Relaxed structures from a DFT study of these cases:
- a top Fe atom (originally bonded to 5 O) carrying 3 acac (the surface has 3 H on its O atoms) on bare α-Fe2O3(01-12)
- a top Fe atom (originally bonded to 5 O) carrying 2 acac (the surface has 2 H on its O atoms) on bare α-Fe2O3(01-12)
- the etch reaction 1/2 Fe2O3(s) + 3 Hacac(g) → Fe(acac)3(g) + 1.5 H2O(g) of bulk Fe2O3 (R-3c)
- the reaction Fe(acac)2* + Hacac(g) → Fe(acac)3* + H* (on O) at a top Fe atom (originally bonded to 5 O) on bare α-Fe2O3(01-12)
- the reaction Fe(acac)3* + 3 H* (on O) → Fe vacancy holding 3 H + Fe(acac)3(g) at a top Fe atom (originally bonded to 5 O) on bare α-Fe2O3(01-12)
- the reaction Fe* + 3 Hacac(g) → Fe vacancy holding 3 H + Fe(acac)3(g) at a top Fe atom (originally bonded to 5 O) on bare α-Fe2O3(01-12)

They can include metastable forms and reference structures, such as a clean host or a free molecule. Learned potentials proposed many of the starting structures, and made any amorphous part.

A slab (Fe59H3O90, net moment 5 μB), relaxed in r2SCAN+rVV10 with the first 50 atoms held:
152
Lattice="11.3597 0 0 0.7456 11.8824 0 0 0 30" pbc="T T F"
O 6.756 0.322 6.004
O 8.846 2.264 6
O 2.361 2.699 6.004
O 4.451 4.641 6
O 9.326 5.075 6.004
O 11.416 7.017 6
O 4.932 7.452 6.004
O 7.021 9.393 6
O 11.896 9.828 6.004
O 2.627 11.77 6
Fe 8.543 0.451 6.428
Fe 1.007 1.45 6.427
Fe 4.148 2.827 6.428
Fe 7.972 3.827 6.427
Fe 11.113 5.204 6.428
Fe 3.577 6.203 6.427
Fe 6.718 7.58 6.428
Fe 10.542 8.58 6.427
Fe 2.323 9.957 6.428
Fe 6.147 10.956 6.427
O 10.634 0.677 7.007
O 4.448 0.952 7.003
O 6.24 3.054 7.007
O 11.413 3.328 7.003
O 1.845 5.43 7.007
O 7.018 5.705 7.003
O 8.81 7.807 7.007
O 2.623 8.081 7.003
O 4.415 10.183 7.007
O 9.588 10.458 7.003
Fe 2.974 0.043 7.816
Fe 6.285 1.32 7.816
Fe 9.939 2.419 7.816
Fe 1.891 3.697 7.816
Fe 5.544 4.796 7.816
Fe 8.855 6.073 7.816
Fe 1.149 7.172 7.816
Fe 4.461 8.45 7.816
Fe 8.114 9.549 7.816
Fe 11.426 10.826 7.816
O 8.187 1.076 8.26
O 1.725 1.498 8.261
O 3.792 3.453 8.26
O 8.69 3.874 8.261
O 10.757 5.829 8.26
O 4.295 6.251 8.261
O 6.363 8.206 8.26
O 11.26 8.627 8.261
O 1.968 10.582 8.26
O 6.865 11.004 8.261
O 5.607 1.51 9.609
O 10.473 1.955 9.609
O 1.214 3.896 9.605
O 6.082 4.333 9.607
O 8.179 6.27 9.61
O 1.675 6.715 9.608
O 3.778 8.646 9.605
O 8.643 9.078 9.606
O 10.748 11.022 9.608
O 4.257 11.467 9.612
Fe 8.848 0.634 9.989
Fe 0.996 1.804 9.989
Fe 4.466 3.008 9.98
Fe 7.967 4.178 9.989
Fe 11.414 5.391 9.984
Fe 3.552 6.578 9.979
Fe 7.025 7.765 9.983
Fe 10.52 8.954 9.981
Fe 2.637 10.147 9.986
Fe 6.141 11.319 9.989
O 9.868 4.541 10.748
O 3.712 4.814 10.743
O 6.27 9.552 10.732
O 1.143 0.053 10.759
O 2.913 2.17 10.752
O 8.094 2.418 10.762
O 5.469 6.927 10.752
O 10.671 7.191 10.757
O 1.079 9.307 10.754
O 8.048 11.666 10.755
Fe 3.1 0.408 11.521
Fe 6.533 1.56 11.542
Fe 10.013 2.777 11.521
Fe 2.16 3.972 11.491
Fe 5.63 5.162 11.496
Fe 9.105 6.361 11.515
Fe 1.199 7.561 11.534
Fe 4.737 8.718 11.523
Fe 8.168 9.901 11.527
Fe 11.699 11.092 11.527
O 4.963 0.254 11.928
O 9.806 0.707 11.903
O 0.541 2.652 11.886
O 5.407 3.083 11.889
O 7.502 5.028 11.89
O 1.006 5.466 11.886
O 3.091 7.4 11.887
O 7.969 7.843 11.92
O 10.059 9.785 11.881
O 3.587 10.214 11.89
O 2.333 0.725 13.233
O 9.271 3.106 13.236
O 2.813 3.535 13.233
O 4.894 5.47 13.222
O 9.79 5.867 13.228
O 7.424 10.145 13.242
O 7.213 1.102 13.271
O 11.829 7.896 13.26
O 5.37 8.274 13.264
O 1.016 10.633 13.261
Fe 3.671 6.915 13.634
Fe 9.104 0.873 13.693
Fe 1.123 2.213 13.661
Fe 4.714 3.275 13.67
Fe 8.048 4.594 13.675
Fe 11.679 5.631 13.655
Fe 10.473 9.376 13.694
Fe 2.907 10.447 13.669
Fe 7.379 8.208 13.765
Fe 6.349 11.56 13.756
O 10.988 1.35 14.485
O 4.783 1.56 14.483
O 6.569 3.685 14.48
O 0.39 3.936 14.497
O 2.164 6.036 14.478
O 7.352 6.354 14.531
O 9.194 8.311 14.509
O 2.923 8.692 14.498
O 4.745 10.776 14.504
O 10.113 11.083 14.496
Fe 10.008 3.14 15.049
Fe 1.25 7.796 15.017
Fe 4.889 8.885 15.041
Fe 12.017 11.399 15.015
Fe 3.089 0.776 15.059
Fe 6.852 1.853 15.057
Fe 2.479 4.153 15.08
Fe 5.624 5.54 15.05
Fe 9.441 6.494 15.058
O 8.641 1.889 15.487
O 2.197 2.337 15.492
O 4.265 4.285 15.485
O 9.135 4.695 15.507
O 11.223 6.653 15.53
O 4.694 7.063 15.51
O 2.435 11.434 15.485
O 6.419 0.041 15.607
O 6.705 8.975 15.647
O 11.782 9.439 15.738
H 7.92 11.336 15.752
H 6.895 8.295 16.301
H 10.999 9.262 16.274

A slab (Fe59H3O90, net moment 5 μB), relaxed in r2SCAN+rVV10 with the first 50 atoms held:
152
Lattice="11.3597 0 0 0.7456 11.8824 0 0 0 30" pbc="T T F"
O 6.756 0.322 6.004
O 8.846 2.264 6
O 2.361 2.699 6.004
O 4.451 4.641 6
O 9.326 5.075 6.004
O 11.416 7.017 6
O 4.932 7.452 6.004
O 7.021 9.393 6
O 11.896 9.828 6.004
O 2.627 11.77 6
Fe 8.543 0.451 6.428
Fe 1.007 1.45 6.427
Fe 4.148 2.827 6.428
Fe 7.972 3.827 6.427
Fe 11.113 5.204 6.428
Fe 3.577 6.203 6.427
Fe 6.718 7.58 6.428
Fe 10.542 8.58 6.427
Fe 2.323 9.957 6.428
Fe 6.147 10.956 6.427
O 10.634 0.677 7.007
O 4.448 0.952 7.003
O 6.24 3.054 7.007
O 11.413 3.328 7.003
O 1.845 5.43 7.007
O 7.018 5.705 7.003
O 8.81 7.807 7.007
O 2.623 8.081 7.003
O 4.415 10.183 7.007
O 9.588 10.458 7.003
Fe 2.974 0.043 7.816
Fe 6.285 1.32 7.816
Fe 9.939 2.419 7.816
Fe 1.891 3.697 7.816
Fe 5.544 4.796 7.816
Fe 8.855 6.073 7.816
Fe 1.149 7.172 7.816
Fe 4.461 8.45 7.816
Fe 8.114 9.549 7.816
Fe 11.426 10.826 7.816
O 8.187 1.076 8.26
O 1.725 1.498 8.261
O 3.792 3.453 8.26
O 8.69 3.874 8.261
O 10.757 5.829 8.26
O 4.295 6.251 8.261
O 6.363 8.206 8.26
O 11.26 8.627 8.261
O 1.968 10.582 8.26
O 6.865 11.004 8.261
O 5.609 1.512 9.612
O 10.474 1.962 9.609
O 1.214 3.894 9.607
O 6.075 4.329 9.607
O 8.176 6.269 9.607
O 1.677 6.71 9.607
O 3.776 8.645 9.604
O 8.648 9.083 9.607
O 10.745 11.022 9.607
O 4.257 11.466 9.612
Fe 8.844 0.629 9.986
Fe 1.004 1.802 9.989
Fe 4.457 3.012 9.982
Fe 7.955 4.187 9.985
Fe 11.424 5.396 9.983
Fe 3.556 6.573 9.982
Fe 7.025 7.767 9.987
Fe 10.525 8.953 9.986
Fe 2.635 10.145 9.986
Fe 6.141 11.307 9.989
O 9.87 4.553 10.745
O 3.708 4.807 10.747
O 6.266 9.548 10.732
O 1.14 0.05 10.754
O 2.909 2.168 10.752
O 8.096 2.424 10.763
O 5.47 6.922 10.75
O 10.671 7.19 10.754
O 1.081 9.304 10.757
O 8.045 11.666 10.759
Fe 3.083 0.406 11.517
Fe 6.53 1.571 11.52
Fe 10.033 2.8 11.481
Fe 2.152 3.97 11.511
Fe 5.62 5.163 11.507
Fe 9.11 6.361 11.518
Fe 1.211 7.547 11.526
Fe 4.732 8.71 11.53
Fe 8.192 9.896 11.537
Fe 11.69 11.082 11.533
O 4.951 0.257 11.921
O 9.801 0.713 11.882
O 0.54 2.646 11.895
O 5.403 3.078 11.898
O 7.501 5.021 11.881
O 1.003 5.463 11.896
O 3.097 7.396 11.886
O 7.966 7.841 11.904
O 10.079 9.783 11.911
O 3.586 10.216 11.897
O 2.34 0.732 13.239
O 9.279 3.087 13.239
O 2.817 3.525 13.239
O 4.884 5.469 13.227
O 9.777 5.858 13.239
O 11.839 7.865 13.243
O 7.416 10.143 13.226
O 7.192 1.094 13.281
O 5.373 8.271 13.257
O 1.007 10.694 13.25
Fe 9.127 1.031 13.626
Fe 1.084 2.192 13.69
Fe 4.711 3.278 13.68
Fe 8.053 4.601 13.666
Fe 11.679 5.657 13.687
Fe 3.628 6.905 13.658
Fe 10.531 9.289 13.732
Fe 2.905 10.451 13.672
Fe 6.339 11.566 13.696
Fe 7.349 8.173 13.751
O 10.967 1.297 14.503
O 4.812 1.555 14.538
O 6.578 3.681 14.47
O 0.376 3.926 14.502
O 2.161 6.022 14.489
O 7.34 6.333 14.494
O 9.163 8.307 14.464
O 2.926 8.696 14.486
O 4.769 10.792 14.525
O 9.951 11.139 14.485
Fe 3.079 0.787 15.05
Fe 6.846 1.854 15.039
Fe 4.896 8.87 15.044
Fe 10.008 3.164 15.09
Fe 2.476 4.157 15.079
Fe 5.624 5.545 15.052
Fe 9.423 6.514 15.081
Fe 1.194 7.913 15.063
H 9.212 11.055 15.114
Fe 12.044 11.301 15.078
O 8.627 1.924 15.497
O 2.183 2.34 15.496
O 4.271 4.277 15.483
O 9.125 4.709 15.521
O 11.221 6.646 15.496
O 4.683 7.061 15.491
O 11.685 9.485 15.485
O 2.46 11.425 15.51
O 6.706 8.938 15.633
O 7.325 11.805 15.606
H 7.139 9.805 15.685
H 6.685 11.717 16.32

A slab (Fe59H3O90, net moment 5 μB), relaxed in r2SCAN+rVV10 with the first 50 atoms held:
152
Lattice="11.3597 0 0 0.7456 11.8824 0 0 0 30" pbc="T T F"
O 6.756 0.322 6.004
O 8.846 2.264 6
O 2.361 2.699 6.004
O 4.451 4.641 6
O 9.326 5.075 6.004
O 11.416 7.017 6
O 4.932 7.452 6.004
O 7.021 9.393 6
O 11.896 9.828 6.004
O 2.627 11.77 6
Fe 8.543 0.451 6.428
Fe 1.007 1.45 6.427
Fe 4.148 2.827 6.428
Fe 7.972 3.827 6.427
Fe 11.113 5.204 6.428
Fe 3.577 6.203 6.427
Fe 6.718 7.58 6.428
Fe 10.542 8.58 6.427
Fe 2.323 9.957 6.428
Fe 6.147 10.956 6.427
O 10.634 0.677 7.007
O 4.448 0.952 7.003
O 6.24 3.054 7.007
O 11.413 3.328 7.003
O 1.845 5.43 7.007
O 7.018 5.705 7.003
O 8.81 7.807 7.007
O 2.623 8.081 7.003
O 4.415 10.183 7.007
O 9.588 10.458 7.003
Fe 2.974 0.043 7.816
Fe 6.285 1.32 7.816
Fe 9.939 2.419 7.816
Fe 1.891 3.697 7.816
Fe 5.544 4.796 7.816
Fe 8.855 6.073 7.816
Fe 1.149 7.172 7.816
Fe 4.461 8.45 7.816
Fe 8.114 9.549 7.816
Fe 11.426 10.826 7.816
O 8.187 1.076 8.26
O 1.725 1.498 8.261
O 3.792 3.453 8.26
O 8.69 3.874 8.261
O 10.757 5.829 8.26
O 4.295 6.251 8.261
O 6.363 8.206 8.26
O 11.26 8.627 8.261
O 1.968 10.582 8.26
O 6.865 11.004 8.261
O 5.61 1.513 9.611
O 10.473 1.963 9.609
O 1.211 3.892 9.608
O 6.078 4.332 9.607
O 8.177 6.273 9.61
O 1.677 6.708 9.608
O 3.778 8.642 9.603
O 8.645 9.084 9.608
O 10.745 11.023 9.605
O 4.257 11.465 9.608
Fe 8.845 0.629 9.985
Fe 1.001 1.805 9.987
Fe 4.458 3.013 9.982
Fe 7.959 4.191 9.986
Fe 11.419 5.393 9.985
Fe 3.558 6.572 9.982
Fe 7.027 7.773 9.988
Fe 10.521 8.95 9.985
Fe 2.636 10.138 9.984
Fe 6.14 11.308 9.988
O 9.869 4.552 10.749
O 3.708 4.806 10.747
O 6.27 9.551 10.741
O 1.139 0.05 10.752
O 2.909 2.167 10.75
O 8.097 2.428 10.764
O 5.473 6.924 10.751
O 10.669 7.187 10.755
O 1.081 9.3 10.754
O 8.046 11.668 10.763
Fe 3.073 0.406 11.511
Fe 6.537 1.575 11.519
Fe 10.035 2.799 11.486
Fe 2.151 3.966 11.512
Fe 5.623 5.165 11.506
Fe 9.103 6.369 11.525
Fe 1.215 7.541 11.518
Fe 4.737 8.705 11.535
Fe 8.187 9.901 11.55
Fe 11.688 11.084 11.527
O 4.946 0.25 11.904
O 9.799 0.715 11.879
O 0.541 2.641 11.901
O 5.406 3.08 11.892
O 7.502 5.027 11.887
O 1.002 5.458 11.897
O 3.1 7.393 11.886
O 7.965 7.855 11.92
O 10.081 9.775 11.893
O 3.583 10.21 11.885
O 2.337 0.719 13.238
O 9.275 3.084 13.243
O 2.819 3.52 13.235
O 4.886 5.47 13.225
O 9.778 5.861 13.241
O 11.849 7.852 13.24
O 1.003 10.683 13.244
O 7.179 1.096 13.292
O 5.38 8.278 13.261
O 7.428 10.176 13.257
Fe 9.108 1.032 13.623
Fe 1.086 2.172 13.697
Fe 4.712 3.276 13.671
Fe 8.052 4.605 13.674
Fe 11.68 5.646 13.69
Fe 3.624 6.896 13.66
Fe 10.555 9.27 13.703
Fe 2.903 10.448 13.657
Fe 6.318 11.598 13.674
Fe 7.35 8.203 13.777
O 9.941 11.116 14.422
O 10.958 1.279 14.505
O 4.817 1.531 14.482
O 6.574 3.687 14.474
O 0.376 3.913 14.507
O 2.159 6.011 14.491
O 7.342 6.352 14.51
O 9.172 8.319 14.464
O 2.92 8.692 14.482
O 4.763 10.79 14.492
H 9.111 10.91 14.876
Fe 4.873 8.87 15.045
Fe 3.101 0.762 15.06
Fe 6.827 1.864 15.075
Fe 10.005 3.155 15.092
Fe 2.477 4.142 15.077
Fe 5.624 5.543 15.051
Fe 9.421 6.518 15.08
Fe 1.194 7.907 15.07
Fe 12.05 11.29 15.077
O 8.623 1.911 15.504
O 2.194 2.321 15.485
O 4.272 4.266 15.477
O 9.124 4.706 15.516
O 11.22 6.642 15.497
O 4.675 7.056 15.485
O 11.684 9.482 15.482
O 2.464 11.411 15.505
O 6.67 8.988 15.654
O 6.463 0.076 15.808
H 6.944 9.914 15.755
H 7.951 11.707 16.371

A molecule (C15FeH21O6, net moment 5 μB), relaxed in r2SCAN+rVV10:
43
C15FeH21O6
Fe -0.021 0.303 -0.231
O 0.027 0.207 1.781
C 0.517 -0.726 2.487
C 0.103 -0.732 3.931
C 1.403 -1.702 2.013
C 1.921 -1.71 0.712
C 2.948 -2.735 0.325
O 1.598 -0.886 -0.197
H 0.379 0.222 4.384
H 0.555 -1.546 4.495
H -0.985 -0.807 3.987
H 1.761 -2.447 2.709
H 3.225 -3.385 1.151
H 3.836 -2.226 -0.056
H 2.55 -3.336 -0.495
O -1.728 1.311 -0.065
C -2.825 0.889 0.415
C -3.827 1.95 0.771
C -3.141 -0.461 0.606
C -2.305 -1.514 0.213
C -2.778 -2.934 0.354
O -1.148 -1.369 -0.284
H -4.763 1.535 1.139
H -4.02 2.568 -0.106
H -3.392 2.602 1.531
H -4.112 -0.705 1.012
H -3.775 -3.004 0.782
H -2.071 -3.481 0.98
H -2.767 -3.41 -0.628
O 0.094 0.335 -2.216
C 0.911 0.976 -2.948
C 0.925 0.586 -4.397
C 1.753 1.996 -2.492
C 1.76 2.461 -1.171
C 2.644 3.613 -0.789
O 1.049 1.982 -0.235
H -0.082 0.69 -4.805
H 1.192 -0.47 -4.474
H 1.621 1.181 -4.984
H 2.401 2.482 -3.207
H 2.026 4.412 -0.376
H 3.221 3.995 -1.628
H 3.32 3.293 0.005

A molecule (C15FeH21O6, net moment 1 μB), relaxed in r2SCAN+rVV10:
43
C15FeH21O6
Fe 0.055 0.156 0.083
O 1.075 1.58 -0.625
C 0.827 2.147 -1.732
C 1.873 3.122 -2.192
C -0.329 1.948 -2.498
C -1.404 1.159 -2.092
C -2.664 1.126 -2.907
O -1.439 0.447 -1.035
H 2.042 3.865 -1.411
H 1.593 3.622 -3.116
H 2.814 2.59 -2.337
H -0.431 2.51 -3.415
H -2.586 1.722 -3.812
H -3.492 1.496 -2.299
H -2.897 0.092 -3.167
O 0.803 -0.912 -1.281
C 0.455 -2.116 -1.499
C 1.134 -2.759 -2.674
C -0.463 -2.847 -0.74
C -1.092 -2.373 0.417
C -2.015 -3.273 1.188
O -0.948 -1.212 0.912
H 2.212 -2.775 -2.498
H 0.965 -2.151 -3.564
H 0.782 -3.772 -2.851
H -0.668 -3.864 -1.042
H -1.671 -3.344 2.221
H -2.077 -4.269 0.756
H -3.01 -2.825 1.212
O -0.711 1.328 1.37
C -0.364 1.393 2.586
C -1.228 2.272 3.445
C 0.74 0.738 3.147
C 1.641 -0.032 2.412
C 2.86 -0.601 3.078
O 1.544 -0.3 1.172
H -1.309 3.258 2.985
H -0.841 2.369 4.457
H -2.234 1.851 3.481
H 0.939 0.888 4.198
H 2.883 -1.681 2.924
H 2.888 -0.381 4.143
H 3.752 -0.191 2.6

A slab (Fe59H3O90, net moment 5 μB), relaxed in r2SCAN+rVV10 with the first 50 atoms held:
152
Lattice="11.3597 0 0 0.7456 11.8824 0 0 0 30" pbc="T T F"
O 6.756 0.322 6.004
O 8.846 2.264 6
O 2.361 2.699 6.004
O 4.451 4.641 6
O 9.326 5.075 6.004
O 11.416 7.017 6
O 4.932 7.452 6.004
O 7.021 9.393 6
O 11.896 9.828 6.004
O 2.627 11.77 6
Fe 8.543 0.451 6.428
Fe 1.007 1.45 6.427
Fe 4.148 2.827 6.428
Fe 7.972 3.827 6.427
Fe 11.113 5.204 6.428
Fe 3.577 6.203 6.427
Fe 6.718 7.58 6.428
Fe 10.542 8.58 6.427
Fe 2.323 9.957 6.428
Fe 6.147 10.956 6.427
O 10.634 0.677 7.007
O 4.448 0.952 7.003
O 6.24 3.054 7.007
O 11.413 3.328 7.003
O 1.845 5.43 7.007
O 7.018 5.705 7.003
O 8.81 7.807 7.007
O 2.623 8.081 7.003
O 4.415 10.183 7.007
O 9.588 10.458 7.003
Fe 2.974 0.043 7.816
Fe 6.285 1.32 7.816
Fe 9.939 2.419 7.816
Fe 1.891 3.697 7.816
Fe 5.544 4.796 7.816
Fe 8.855 6.073 7.816
Fe 1.149 7.172 7.816
Fe 4.461 8.45 7.816
Fe 8.114 9.549 7.816
Fe 11.426 10.826 7.816
O 8.187 1.076 8.26
O 1.725 1.498 8.261
O 3.792 3.453 8.26
O 8.69 3.874 8.261
O 10.757 5.829 8.26
O 4.295 6.251 8.261
O 6.363 8.206 8.26
O 11.26 8.627 8.261
O 1.968 10.582 8.26
O 6.865 11.004 8.261
O 5.609 1.512 9.608
O 10.475 1.96 9.607
O 1.212 3.894 9.604
O 6.077 4.332 9.608
O 8.178 6.272 9.611
O 1.67 6.714 9.612
O 3.774 8.645 9.608
O 8.648 9.08 9.609
O 10.746 11.017 9.609
O 4.262 11.469 9.61
Fe 8.851 0.631 9.987
Fe 0.996 1.797 9.988
Fe 4.469 3.009 9.976
Fe 7.963 4.182 9.985
Fe 11.414 5.388 9.98
Fe 3.55 6.579 9.979
Fe 7.019 7.767 9.987
Fe 10.526 8.956 9.987
Fe 2.636 10.153 9.987
Fe 6.146 11.31 9.992
O 2.912 2.172 10.748
O 3.707 4.813 10.742
O 6.267 9.548 10.73
O 1.144 0.05 10.751
O 8.095 2.425 10.757
O 9.866 4.548 10.753
O 5.462 6.924 10.753
O 10.671 7.188 10.763
O 1.085 9.303 10.762
O 8.051 11.666 10.753
Fe 3.099 0.413 11.514
Fe 6.539 1.568 11.53
Fe 10.024 2.78 11.509
Fe 2.163 3.953 11.492
Fe 5.61 5.162 11.501
Fe 9.103 6.366 11.517
Fe 1.197 7.565 11.531
Fe 4.731 8.715 11.526
Fe 8.204 9.897 11.52
Fe 11.689 11.082 11.541
O 4.965 0.262 11.922
O 9.807 0.719 11.883
O 0.544 2.651 11.901
O 5.399 3.08 11.897
O 7.49 5.021 11.879
O 1.005 5.45 11.877
O 3.079 7.397 11.897
O 7.959 7.84 11.914
O 10.082 9.775 11.918
O 3.599 10.225 11.886
O 2.359 0.751 13.237
O 9.278 3.106 13.235
O 2.821 3.546 13.234
O 4.878 5.469 13.227
O 7.423 10.148 13.217
O 1.052 10.684 13.227
O 7.215 1.122 13.259
O 9.761 5.863 13.255
O 11.792 7.804 13.295
O 5.371 8.27 13.258
Fe 8.033 4.555 13.636
Fe 11.674 5.668 13.61
Fe 9.128 0.906 13.674
Fe 1.101 2.203 13.691
Fe 4.718 3.263 13.683
Fe 3.631 6.896 13.654
Fe 7.331 8.231 13.747
Fe 2.918 10.494 13.658
Fe 6.357 11.569 13.721
Fe 10.448 9.381 13.803
O 10.977 1.335 14.502
O 4.822 1.545 14.543
O 6.567 3.678 14.475
O 0.376 3.979 14.524
O 2.111 6.061 14.526
O 7.33 6.326 14.511
O 9.139 8.294 14.496
O 2.941 8.723 14.46
O 4.765 10.794 14.512
O 10.048 11.127 14.47
Fe 1.255 7.974 15.008
Fe 4.878 8.883 15.045
Fe 12.006 11.307 15.046
Fe 3.088 0.781 15.072
Fe 6.846 1.832 15.054
Fe 10 3.141 15.062
Fe 2.474 4.162 15.062
Fe 5.608 5.541 15.057
Fe 9.257 6.491 15.053
O 8.624 1.914 15.498
O 2.186 2.35 15.488
O 4.261 4.283 15.487
O 4.655 7.06 15.476
O 11.717 9.477 15.504
O 2.44 11.441 15.486
H 8.237 11.437 15.486
O 7.334 11.802 15.55
O 9.153 4.699 15.56
O 6.668 8.949 15.648
O 11.144 6.683 15.707
H 6.998 9.851 15.802
H 11.386 5.947 16.28

A slab (Fe59H3O90, net moment 5 μB), relaxed in r2SCAN+rVV10 with the first 50 atoms held:
152
Lattice="11.3597 0 0 0.7456 11.8824 0 0 0 30" pbc="T T F"
O 6.756 0.322 6.004
O 8.846 2.264 6
O 2.361 2.699 6.004
O 4.451 4.641 6
O 9.326 5.075 6.004
O 11.416 7.017 6
O 4.932 7.452 6.004
O 7.021 9.393 6
O 11.896 9.828 6.004
O 2.627 11.77 6
Fe 8.543 0.451 6.428
Fe 1.007 1.45 6.427
Fe 4.148 2.827 6.428
Fe 7.972 3.827 6.427
Fe 11.113 5.204 6.428
Fe 3.577 6.203 6.427
Fe 6.718 7.58 6.428
Fe 10.542 8.58 6.427
Fe 2.323 9.957 6.428
Fe 6.147 10.956 6.427
O 10.634 0.677 7.007
O 4.448 0.952 7.003
O 6.24 3.054 7.007
O 11.413 3.328 7.003
O 1.845 5.43 7.007
O 7.018 5.705 7.003
O 8.81 7.807 7.007
O 2.623 8.081 7.003
O 4.415 10.183 7.007
O 9.588 10.458 7.003
Fe 2.974 0.043 7.816
Fe 6.285 1.32 7.816
Fe 9.939 2.419 7.816
Fe 1.891 3.697 7.816
Fe 5.544 4.796 7.816
Fe 8.855 6.073 7.816
Fe 1.149 7.172 7.816
Fe 4.461 8.45 7.816
Fe 8.114 9.549 7.816
Fe 11.426 10.826 7.816
O 8.187 1.076 8.26
O 1.725 1.498 8.261
O 3.792 3.453 8.26
O 8.69 3.874 8.261
O 10.757 5.829 8.26
O 4.295 6.251 8.261
O 6.363 8.206 8.26
O 11.26 8.627 8.261
O 1.968 10.582 8.26
O 6.865 11.004 8.261
O 5.612 1.514 9.613
O 10.476 1.97 9.606
O 1.213 3.897 9.611
O 6.074 4.33 9.61
O 8.173 6.266 9.611
O 1.673 6.711 9.606
O 3.778 8.645 9.604
O 8.643 9.078 9.609
O 10.741 11.013 9.596
O 4.266 11.469 9.612
Fe 8.849 0.622 9.977
Fe 1.004 1.799 9.99
Fe 4.458 3.008 9.982
Fe 7.955 4.186 9.984
Fe 11.42 5.402 9.985
Fe 3.547 6.579 9.982
Fe 7.019 7.766 9.988
Fe 10.521 8.949 9.985
Fe 2.649 10.15 9.982
Fe 6.15 11.309 9.993
O 1.15 0.048 10.745
O 3.706 4.811 10.748
O 1.086 9.303 10.747
O 6.263 9.548 10.731
O 2.907 2.169 10.754
O 8.102 2.425 10.764
O 9.868 4.553 10.757
O 5.466 6.923 10.755
O 10.664 7.188 10.756
O 8.05 11.667 10.764
Fe 3.098 0.406 11.523
Fe 6.54 1.569 11.535
Fe 10.024 2.804 11.487
Fe 2.146 3.977 11.5
Fe 5.617 5.167 11.502
Fe 9.1 6.364 11.527
Fe 1.196 7.562 11.544
Fe 4.73 8.714 11.538
Fe 8.197 9.884 11.529
Fe 11.714 11.048 11.52
O 9.83 0.7 11.823
O 4.967 0.262 11.936
O 0.53 2.646 11.904
O 5.4 3.075 11.901
O 7.495 5.012 11.891
O 1 5.473 11.893
O 3.089 7.403 11.886
O 7.956 7.835 11.915
O 10.077 9.787 11.911
O 3.593 10.225 11.899
O 2.352 0.748 13.24
O 2.81 3.526 13.233
O 4.878 5.461 13.23
O 9.761 5.839 13.247
O 11.806 7.894 13.245
O 7.414 10.129 13.216
O 1.04 10.731 13.23
O 7.244 1.148 13.28
O 9.253 3.03 13.282
O 5.359 8.268 13.27
Fe 9.168 0.91 13.544
Fe 1.106 2.191 13.683
Fe 4.696 3.303 13.666
Fe 8.037 4.59 13.675
Fe 11.676 5.7 13.676
Fe 3.62 6.911 13.656
Fe 2.896 10.462 13.68
Fe 6.34 11.529 13.717
Fe 7.332 8.183 13.774
Fe 10.432 9.405 13.803
O 10.901 1.375 14.54
O 6.569 3.672 14.487
O 0.401 3.961 14.481
O 2.156 6.03 14.479
O 7.332 6.324 14.515
O 9.133 8.299 14.483
O 2.907 8.705 14.488
O 4.746 10.793 14.524
O 10.009 11.187 14.452
O 4.819 1.552 14.559
Fe 6.737 1.817 15.028
Fe 10.08 3.183 15.026
Fe 1.159 7.947 15.038
Fe 3.07 0.773 15.077
Fe 2.466 4.172 15.076
Fe 5.61 5.55 15.058
Fe 9.413 6.512 15.086
Fe 4.863 8.871 15.061
Fe 11.978 11.318 15.057
H 8.261 11.433 15.405
O 2.171 2.347 15.481
O 4.259 4.277 15.484
O 9.145 4.689 15.534
O 11.209 6.657 15.492
O 4.658 7.055 15.493
O 11.663 9.505 15.496
O 2.417 11.448 15.489
O 7.355 11.785 15.519
O 6.659 8.947 15.654
H 7.001 9.844 15.803
O 8.476 2.123 15.934
H 8.291 2.864 16.53
